Relaxed surfaces of GaScO3 (C2/m)

Miller indices refer to the conventional cell with roughly a = 12.7 Å, b = 3.2 Å, c = 5.9 Å, beta = 102.5°. A slab's termination, or an adsorbate's site, needn't be the most stable one. Unless it was free, the lattice is the bulk crystal's, which may come from another functional.

A (100) slab with H2O added as an adsorbate (8 Ga, 2 H, 25 O and 8 Sc atoms), relaxed in r2SCAN with the first 12 atoms held:
43
Lattice="-6.3334 0 0 -3.1667 -5.9487 0 0 0 25.4605" pbc="T T F"
O -6.339 -5.542 6.297
O -3.172 -5.542 6.297
O -6.338 -2.867 6.324
O -3.172 -2.867 6.324
Sc -7.921 -4.209 6.561
Sc -4.755 -4.209 6.561
Ga -6.339 -1.224 7.152
Ga -3.172 -1.224 7.152
O -4.755 -1.208 8.173
O -1.588 -1.208 8.173
O -7.922 -4.235 8.581
O -4.755 -4.235 8.581
Ga -6.338 -4.191 9.561
Ga -3.171 -4.193 9.564
Sc -4.754 -1.273 10.256
Sc -1.589 -1.272 10.256
O -6.338 -2.562 10.37
O -3.171 -2.563 10.369
O -6.339 -5.764 10.516
O -3.171 -5.768 10.519
O -4.747 -1.061 12.448
O -1.596 -1.059 12.446
O -7.929 -4.258 12.592
O -4.746 -4.259 12.594
Sc -3.171 -5.561 12.702
Sc -6.338 -5.543 12.696
Ga -4.733 -2.632 13.417
Ga -1.609 -2.63 13.414
O -6.339 -2.589 14.369
O -3.169 -2.594 14.429
O -6.339 -5.615 14.776
O -3.169 -5.616 14.784
Ga -7.918 -5.598 15.789
Ga -4.756 -5.594 15.79
Sc -6.341 -2.607 16.371
Sc -3.182 -2.577 16.511
O -4.776 -3.963 16.641
O -7.893 -3.982 16.673
O -4.771 -1.267 16.673
O -1.575 -1.268 16.662
H -2.346 -3.809 18.477
O -3.016 -3.16 18.765
H -3.812 -3.68 18.918

A (100) slab with H2O added as an adsorbate (8 Ga, 2 H, 25 O and 8 Sc atoms), relaxed in r2SCAN with the first 12 atoms held:
43
Lattice="-6.3334 0 0 -3.1667 -5.9487 0 0 0 25.4605" pbc="T T F"
O -6.339 -5.542 6.297
O -3.172 -5.542 6.297
O -6.338 -2.867 6.324
O -3.172 -2.867 6.324
Sc -7.921 -4.209 6.561
Sc -4.755 -4.209 6.561
Ga -6.339 -1.224 7.152
Ga -3.172 -1.224 7.152
O -4.755 -1.208 8.173
O -1.588 -1.208 8.173
O -7.922 -4.235 8.581
O -4.755 -4.235 8.581
Ga -6.338 -4.189 9.561
Ga -3.171 -4.192 9.564
Sc -4.755 -1.271 10.256
Sc -1.589 -1.271 10.256
O -6.338 -2.561 10.37
O -3.172 -2.562 10.37
O -6.338 -5.763 10.516
O -3.172 -5.767 10.518
O -4.747 -1.058 12.447
O -1.596 -1.058 12.447
O -7.93 -4.256 12.595
O -4.747 -4.256 12.594
Sc -3.172 -5.559 12.702
Sc -6.338 -5.541 12.696
Ga -4.734 -2.63 13.416
Ga -1.611 -2.629 13.416
O -6.339 -2.585 14.369
O -3.172 -2.591 14.431
O -6.338 -5.612 14.775
O -3.171 -5.61 14.783
Ga -7.919 -5.59 15.789
Ga -4.757 -5.587 15.79
Sc -6.338 -2.599 16.371
Sc -3.176 -2.57 16.513
O -7.893 -3.97 16.663
O -4.783 -3.964 16.656
O -4.771 -1.261 16.669
O -1.575 -1.263 16.663
H -2.393 -3.793 18.571
H -3.91 -3.759 18.715
O -3.13 -3.188 18.761

A (100) slab (8 Ga, 24 O and 8 Sc atoms), relaxed in r2SCAN with the first 12 atoms held:
40
Lattice="-6.3334 0 0 -3.1667 -5.9487 0 0 0 25.4605" pbc="T T F"
O -6.339 -5.542 6.297
O -3.172 -5.542 6.297
O -6.338 -2.867 6.324
O -3.172 -2.867 6.324
Sc -7.921 -4.209 6.561
Sc -4.755 -4.209 6.561
Ga -6.339 -1.224 7.152
Ga -3.172 -1.224 7.152
O -4.755 -1.208 8.173
O -1.588 -1.208 8.173
O -7.922 -4.235 8.581
O -4.755 -4.235 8.581
Ga -6.338 -4.192 9.565
Ga -3.171 -4.192 9.565
Sc -4.755 -1.27 10.253
Sc -1.588 -1.27 10.253
O -6.338 -2.563 10.372
O -3.172 -2.563 10.373
O -6.338 -5.768 10.517
O -3.172 -5.768 10.517
O -4.755 -1.063 12.443
O -1.588 -1.063 12.443
O -7.922 -4.267 12.586
O -4.755 -4.267 12.587
Sc -6.338 -5.56 12.707
Sc -3.171 -5.56 12.707
Ga -4.755 -2.638 13.396
Ga -1.588 -2.639 13.396
O -6.338 -2.596 14.379
O -3.171 -2.595 14.379
O -6.338 -5.622 14.786
O -3.171 -5.622 14.785
Ga -7.922 -5.606 15.808
Ga -4.755 -5.606 15.807
Sc -6.338 -2.622 16.4
Sc -3.171 -2.62 16.399
O -7.922 -3.963 16.635
O -4.755 -3.963 16.634
O -4.755 -1.289 16.662
O -1.588 -1.288 16.661
